Relaxed structures: TaS2

The amount of Ni in TaS2 was varied, by putting it in place of one Ta atom (site 1 of 2) in cells of 36 and 12 atoms. In each cell the atoms and the lattice relaxed.

TaS2 (P63/mmc), relaxed in r2SCAN+rVV10:
{"group": "P6_3/mmc", "cell": {"a": 3.344, "c": 23.918}, "sites": [["S", "4f", "1/3", "2/3", 0.0639], ["S", "4f", "1/3", "2/3", 0.6854], ["Ta", "2a", 0, 0, 0], ["Ta", "2b", 0, 0, 0.25]]}

Ni substituting for Ta (site 1 of 2) in TaS2 (P63/mmc), 8.33% Ni, spin-polarized, relaxed in r2SCAN+rVV10:
36
Lattice="5.0332 -2.9046 0.0011 -0.0011 -5.8111 -0.0005 -0.0103 -0.0035 -23.9429" pbc="T T T"
S 1.611 -6.737 -22.577
S 3.343 -3.857 -22.474
S 5.018 -6.762 -22.429
S 3.354 -7.754 -19.518
S 1.682 -4.85 -19.517
S 0.002 -1.943 -19.516
Ta 0.002 -5.815 -17.977
Ta 3.358 -5.819 -17.976
Ta 1.677 -2.912 -17.976
S 1.68 -4.849 -16.43
S 0.001 -1.942 -16.429
S 3.357 -1.944 -16.429
S -0.001 -3.882 -13.501
S 3.355 -3.881 -13.499
S 1.678 -0.976 -13.499
Ta 3.355 -5.819 -11.978
Ta 1.675 -2.914 -11.978
Ta -0.001 -0.007 -11.978
S 1.676 -4.851 -10.456
S -0.002 -1.945 -10.456
S 3.354 -1.945 -10.455
S 5.026 -6.783 -7.526
S 3.349 -3.877 -7.527
S 1.67 -0.972 -7.527
Ta 3.347 -5.815 -5.98
Ta 1.67 -2.909 -5.98
Ta 5.025 -2.908 -5.978
S 5.025 -6.78 -4.438
S 3.347 -3.879 -4.439
S 1.669 -0.973 -4.44
S 3.336 -7.735 -1.522
S 1.657 -4.835 -1.479
S 5.017 -4.775 -1.376
Ni 4.956 -8.589 -0.004
Ta 3.416 -5.918 -0.003
Ta 1.739 -3.016 -0.007

Ni substituting for Ta (site 1 of 2) in TaS2 (P63/mmc), 25% Ni, spin-polarized, relaxed in r2SCAN+rVV10:
12
Lattice="3.333 0 0 -1.6665 2.8864 0 0 0 23.2524" pbc="T T T"
Ni 0 0 0
S 0 1.924 1.165
S 1.666 0.962 4.068
Ta 0 0 5.612
S 1.666 0.962 7.169
S 0 1.924 10.094
Ta 0 0 11.626
S 1.666 0.962 13.158
S 0 1.924 16.083
Ta 0 0 17.641
S 0 1.924 19.184
S 1.666 0.962 22.087

Ni substituting for Ta (site 1 of 2) in TaS2 (P63/mmc), 25% Ni, spin-polarized, relaxed in rVV10:
12
Lattice="3.3794 0 0 -1.6897 2.9267 0 0 0 23.0494" pbc="T T T"
Ni 0 0 0
S 0 1.951 1.182
S 1.69 0.976 3.98
Ta 0 0 5.543
S 1.69 0.976 7.116
S 0 1.951 9.973
Ta 0 0 11.525
S 1.69 0.976 13.076
S 0 1.951 15.933
Ta 0 0 17.506
S 0 1.951 19.069
S 1.69 0.976 21.868
